Relaxed structures: amorphous Fe69P19Si12

A learned potential made each cell by melting and quenching, and DFT then relaxed it at 0 K.

A cell of the glass, with its volume free (Fe67P18Si12), relaxed in r2SCAN:
97
Lattice="10.4378 0 0 0 10.4378 0 0 0 10.4378" pbc="T T T"
P 6.143 7.301 0.041
Si 3.179 9.423 0.133
Fe 9.952 7.775 0.338
Fe 8.485 3.471 0.563
Fe 5.704 9.562 0.582
P 1.625 2.296 0.683
Si 8.694 5.835 0.657
Fe 5.297 5.303 0.844
Fe 3.883 1.396 0.865
P 0.878 6.194 1.181
Fe 7.803 8.202 1.47
Fe 1.754 0.177 1.622
Si 3.761 3.69 1.588
Fe 7.877 0.614 1.715
Fe 10.162 1.709 1.697
Fe 3.002 5.863 1.67
Fe 6.18 3.138 1.752
Fe 0.169 4.127 1.784
Si 9.889 9.64 1.793
Fe 1.611 8.263 1.857
P 5.667 0.892 2.092
Fe 5.491 7.338 2.205
Fe 7.221 5.494 2.421
Fe 3.994 9.495 2.456
Fe 2.058 2.388 2.765
Fe 9.515 6.972 2.824
Fe 8.448 3.393 3.121
P 3.464 7.396 3.209
Fe 6.294 9.5 3.16
Fe 4.415 2.399 3.429
P 2.81 0.527 3.591
P 9.035 1.294 3.585
Si 2.575 4.35 3.746
Fe 4.813 5.331 3.708
Fe 1.258 6.422 3.687
Si 7.322 7.526 3.785
Fe 8.695 9.494 3.819
Fe 0.608 0.396 4.021
P 6.431 3.797 4.02
P 0.227 8.508 4.13
Fe 6.854 1.372 4.193
Fe 0.206 2.847 4.23
P 9.808 5.025 4.171
Fe 2.418 8.841 4.643
Fe 4.669 0.331 4.879
Fe 7.731 5.563 4.868
Fe 5.035 7.893 4.865
Fe 2.492 2.242 5.233
Fe 3.067 6.359 5.294
Si 6.911 9.55 5.399
Fe 5.185 2.859 5.661
Fe 1.109 4.697 5.684
Fe 8.872 0.919 5.837
Fe 8.878 7.852 5.827
Fe 9.113 3.795 6.105
Fe 5.556 5.261 6.133
P 2.468 0.017 6.233
Si 3.361 4.22 6.212
Si 1.097 7.324 6.163
Fe 0.308 9.643 6.182
P 7.31 2.533 6.309
Si 0.478 1.914 6.422
Fe 4.481 9.38 6.83
Fe 6.3 0.651 7.003
Fe 6.401 7.882 7.022
Fe 3.818 1.561 7.146
P 7.597 5.97 7.065
Fe 9.797 6.027 7.055
Si 4.166 6.901 7.258
Fe 8.358 9.56 7.45
Fe 2.024 3.078 7.831
Fe 1.952 5.873 7.85
P 0.077 4.1 7.865
Fe 5.908 2.768 8.14
Fe 10.316 0.444 8.248
Fe 8.569 2.301 8.197
Fe 10.391 8.154 8.247
Fe 2.273 9.21 8.169
Fe 4.162 4.442 8.334
Fe 6 5.893 8.715
P 6.453 9.627 8.735
Fe 8.33 4.646 8.815
Fe 8.206 7.285 9.035
Fe 4.638 8.298 9.039
Fe 4.532 0.327 9.058
Fe 2.108 1.01 9.332
P 3.91 2.484 9.309
Fe 0.046 5.68 9.528
Fe 0.122 2.882 9.674
Si 3.803 6.257 9.787
P 6.481 3.927 9.949
Fe 1.901 7.427 9.891
Fe 8.478 9.607 9.899
Fe 6.644 1.438 10.148
Fe 2.166 4.498 10.128
Fe 0.712 9.67 10.141
P 9.059 1.285 10.204

A cell of the glass, with its volume free (Fe71P20Si12), relaxed in r2SCAN:
103
Lattice="10.6331 0 0 0 10.6331 0 0 0 10.6331" pbc="T T T"
Si 5.523 0.347 0.013
Fe 1.762 8.892 0.05
Fe 1.688 0.768 0.199
P 0.766 2.956 0.393
Fe 9.176 3.71 0.644
Si 6.747 4.472 0.722
Si 8.023 8.122 0.807
P 4.313 8.787 0.81
Fe 5.984 6.75 0.936
Si 8.485 1.373 1.03
P 2.164 6.79 1.014
Fe 3.8 0.311 1.445
Fe 0.734 5.121 1.356
Fe 5.007 3.003 1.527
Fe 3.751 5.14 1.563
Fe 8.43 5.754 1.844
Fe 10.543 1.385 1.85
Fe 2.57 2.789 1.938
Fe 10.167 7.71 1.868
Fe 6.252 9.256 1.872
P 0.508 9.827 1.943
Fe 6.451 0.969 2.244
Fe 2.561 8.859 2.34
Fe 8.786 9.891 2.316
Fe 7.588 3.244 2.396
Fe 4.598 7.465 2.742
Fe 5.906 5.177 2.911
Fe 2.007 0.441 3.069
Fe 9.863 3.751 3.211
P 10.283 5.914 3.242
Fe 7.516 7.505 3.194
P 4.248 1.605 3.274
Fe 1.695 6.894 3.386
Si 8.691 1.507 3.475
P 0.95 2.31 3.518
Fe 1.632 4.474 3.838
P 3.627 5.815 3.842
Fe 4.081 3.67 4.024
P 5.822 8.732 4.165
Fe 3.998 10.171 4.177
Fe 10.475 0.06 4.322
Fe 6.305 2.405 4.252
Fe 7.83 4.998 4.302
Fe 7.331 10.395 4.323
Fe 10.117 8.107 4.427
Si 1.792 9.108 4.606
Fe 3.74 7.785 5.023
P 5.772 4.475 5.234
P 9.043 3.493 5.272
Fe 5.957 6.77 5.26
Fe 10.288 5.466 5.399
P 8.236 6.925 5.396
Fe 0.535 2.804 5.578
Fe 1.92 0.763 5.682
P 2.747 3.16 5.737
Fe 4.285 1.428 5.8
Fe 8.73 1.378 5.811
Si 8.921 9.668 5.869
Fe 3.715 5.328 6.032
P 6.545 1.025 6.093
Fe 1.723 7.057 6.31
Fe 5.654 9.489 6.314
Fe 7.193 3.322 6.552
Fe 0.61 9.391 6.583
Fe 3.214 9.6 6.663
Fe 9.616 7.685 6.965
Si 10.588 1.195 7.188
Fe 1.644 4.449 7.272
Fe 4.466 7.49 7.339
Fe 9.756 3.422 7.417
Fe 8.353 5.434 7.357
Fe 7.004 7.465 7.42
Fe 5.776 5.049 7.468
P 10.626 5.808 7.604
Fe 3.767 3.245 7.814
Si 3.154 1.002 7.98
P 7.17 9.669 8.114
Fe 9.321 10.16 8.142
Fe 5.449 0.644 8.174
Fe 7.882 1.48 8.154
Si 3.346 5.6 8.329
Si 2.473 8.226 8.397
P 5.877 2.926 8.471
Fe 1.252 10.512 8.631
Fe 1.408 2.481 8.695
P 0.157 8.505 8.896
Si 8.197 3.733 9.073
P 5.607 6.542 9.112
Fe 8.61 8.077 9.197
Fe 10.588 4.397 9.419
Fe 1.244 6.495 9.403
Fe 3.73 9.89 9.475
Fe 9.843 1.7 9.688
Fe 6.004 8.652 9.747
Fe 7.656 6.004 9.829
Fe 4.959 4.501 9.907
Fe 3.939 2.086 10.117
Fe 3.736 7.106 10.076
Fe 2.541 4.258 10.186
Fe 6.834 2.294 10.379
Fe 7.681 10.35 10.358
P 9.805 6.263 10.593
Fe 10.032 9.947 10.614

A cell of the glass, with its volume free (Fe67P18Si12), relaxed in r2SCAN:
97
Lattice="10.4592 0 0 0 10.4592 0 0 0 10.4592" pbc="T T T"
Fe 1.517 3.89 0.037
Fe 0.098 0.036 0.211
Fe 3.57 1.694 0.398
Fe 8.216 1.521 0.696
Fe 4.256 4.342 0.68
Fe 6.134 0.242 0.786
Fe 6.95 4.161 0.839
Fe 0.314 6.313 0.852
Fe 1.812 8.396 0.853
P 9.884 8.443 1.025
Fe 9.422 3.975 1.11
Fe 8.118 6.46 1.12
Fe 3.987 9.71 1.071
Fe 6.111 8.168 1.191
P 5.58 2.363 1.27
P 2.309 5.441 1.549
Fe 3.845 7.084 1.469
Si 2.066 0.549 1.746
Fe 0.185 1.915 2.027
Si 5.857 5.832 2.096
Fe 2.474 3.101 2.327
Fe 8.189 9.641 2.356
Fe 4.233 1.23 2.846
P 8.643 2.799 2.812
Fe 0.483 4.883 2.824
Fe 0.435 9.612 2.84
Fe 6.903 1.353 2.92
Fe 9.734 7.332 2.967
Si 5.615 9.729 2.963
Fe 5.589 3.573 3.207
Fe 8.201 5.066 3.151
Fe 2.975 9.287 3.195
Fe 3.789 5.214 3.288
Si 7.313 7.493 3.329
Fe 1.943 7.057 3.392
Fe 4.827 7.589 3.588
Fe 9.54 0.948 4.08
Fe 2.014 1.056 4.081
Si 0.661 2.899 4.084
Si 3.523 3.075 4.471
Fe 6.266 5.622 4.51
Si 9.324 8.995 4.569
Fe 7.214 10.155 4.683
Fe 7.556 2.99 4.776
P 0.219 6.45 4.849
Si 5.677 1.596 5.005
Fe 1.689 4.734 5.125
Fe 4.323 10.15 5.061
Fe 9.569 4.386 5.215
Fe 8.527 6.735 5.256
P 3.366 8.12 5.256
Fe 1.162 9.549 5.255
Fe 3.855 5.812 5.577
Fe 5.312 3.787 5.848
Fe 5.588 7.998 5.949
Fe 0.557 1.759 6.195
P 2.592 0.818 6.328
Fe 1.752 7.229 6.334
Fe 9.163 0.08 6.415
P 7.631 8.817 6.5
P 8.936 2.509 6.599
Fe 2.628 3.169 6.701
P 5.88 5.883 6.754
Fe 7.693 4.518 6.902
Fe 9.952 8.086 6.864
Fe 6.062 10.446 6.861
Fe 4.488 1.741 7.22
Fe 6.811 2.277 7.286
P 9.358 5.933 7.266
P 2.377 5.304 7.399
Fe 3.526 9.402 7.373
Fe 7.516 7.026 7.624
Fe 0.199 3.845 7.657
Fe 1.1 10.13 7.705
Fe 4.055 7.054 7.776
Fe 4.53 4.593 8.082
Fe 9.43 1.279 8.516
Fe 0.72 6.056 8.538
Si 1.769 8.049 8.588
Fe 5.983 8.846 8.558
P 9.614 9.542 8.564
Fe 1.515 1.921 8.721
Si 7.058 0.658 9.007
P 6.556 4.484 9.028
P 3.423 3.021 9.125
Fe 4.61 0.183 9.22
Fe 8.382 3.281 9.289
Fe 9.399 7.393 9.42
Fe 5.66 2.494 9.512
P 7.281 7.526 9.749
P 9.627 5.149 9.758
Fe 2.793 6.112 9.845
Si 4.049 8.205 9.814
Si 2.341 10.261 9.759
Fe 5.503 6.218 10.089
P 10.326 2.3 10.265
Fe 8.227 9.511 10.309

A cell of the glass, with its volume free (Fe71P20Si12), relaxed in r2SCAN:
103
Lattice="10.6443 0 0 0 10.6443 0 0 0 10.6443" pbc="T T T"
Fe 3.699 3.368 0.174
Fe 6.511 1.794 0.261
Fe 2.539 7.799 0.404
Fe 9.098 9.232 0.36
P 5.815 4.046 0.768
Fe 6.419 10.096 0.785
Si 0.067 0.387 0.975
Fe 5.072 7.719 0.975
Fe 10.6 3.274 1.052
Fe 3.841 5.607 1.102
P 4.205 9.679 1.07
Fe 8.495 1.165 1.406
P 9.278 4.997 1.362
Si 7.295 7.91 1.387
Fe 1.22 6.093 1.534
P 3.292 1.785 1.686
P 2.132 4.016 1.983
Fe 0.503 8.692 2.021
Fe 6.873 5.603 2.082
Fe 2.357 10.374 2.215
Fe 9.378 6.997 2.256
Fe 7.358 3.137 2.387
Fe 4.578 3.684 2.623
Si 6.375 0.856 2.734
Fe 1.228 2.025 2.696
Fe 2.865 7.861 2.738
Fe 8.233 9.641 2.678
P 9.58 2.415 3.009
Si 4.863 6.734 3.09
Fe 5.639 9.153 3.079
Fe 10.324 0.144 3.209
Fe 0.13 4.629 3.216
Fe 2.773 5.4 3.648
Si 0.829 6.955 3.789
Fe 3.617 1.336 3.859
Fe 7.19 7.241 3.891
P 7.237 4.607 4.204
Fe 9.585 8.364 4.169
P 3.677 9.517 4.348
Fe 8.085 1.215 4.418
Fe 6.01 2.595 4.392
Fe 1.371 9.23 4.442
P 1.509 0.83 4.667
Fe 5.171 5.194 4.654
Fe 9.242 6.004 4.687
Fe 1.719 3.302 4.794
P 3.947 3.357 4.805
Si 7.376 9.46 4.815
Fe 5.387 0.166 5.237
Fe 10.281 1.988 5.177
Fe 3.033 7.242 5.209
P 10.258 4.138 5.443
Fe 9.575 10.245 5.437
Fe 5.426 8.104 5.523
Fe 1.136 5.681 5.733
Fe 8.203 3.561 6.217
Fe 7.045 5.886 6.18
Fe 0.386 7.951 6.212
Fe 3.088 1.642 6.339
P 6.841 1.731 6.307
Fe 8.314 7.947 6.412
Fe 2.997 4.471 6.617
P 4.713 5.989 6.582
Fe 3.393 9.395 6.698
Fe 0.943 10.524 6.711
Fe 5.282 3.404 6.766
Fe 7.397 10.395 7.027
Fe 9.386 5.647 7.124
Fe 9.372 1.343 7.352
P 9.498 9.586 7.55
Fe 0.482 3.81 7.572
P 5.599 9.324 7.612
Fe 2.963 7.033 7.658
Fe 5.019 0.894 7.857
P 0.854 6.261 7.937
Fe 5.658 7.199 8.062
Si 0.903 1.679 8.232
Fe 6.908 4.691 8.312
Si 1.487 8.739 8.3
Fe 2.633 0.255 8.445
Fe 7.265 2.139 8.432
P 8.935 3.622 8.42
P 7.801 6.76 8.406
Fe 3.059 2.787 8.471
Fe 9.868 7.715 8.611
Fe 4.387 4.972 8.66
Si 5.31 2.916 9.172
Fe -0.001 10.381 9.292
Fe 4.178 9.165 9.405
Si 7.851 0.212 9.534
Fe 7.072 8.58 9.615
Fe 10.35 5.083 9.731
Fe 2.23 5.529 9.703
P 4.141 6.905 9.743
P 1.326 3.515 9.847
Fe 9.599 1.881 9.966
Fe 4.185 0.929 10.211
Fe 6.284 6.036 10.273
Si 2.011 9.907 10.479
Fe 1.724 1.527 10.61
Fe 7.988 3.859 10.581
Fe 8.6 6.594 10.557
Si 0.198 7.558 10.601
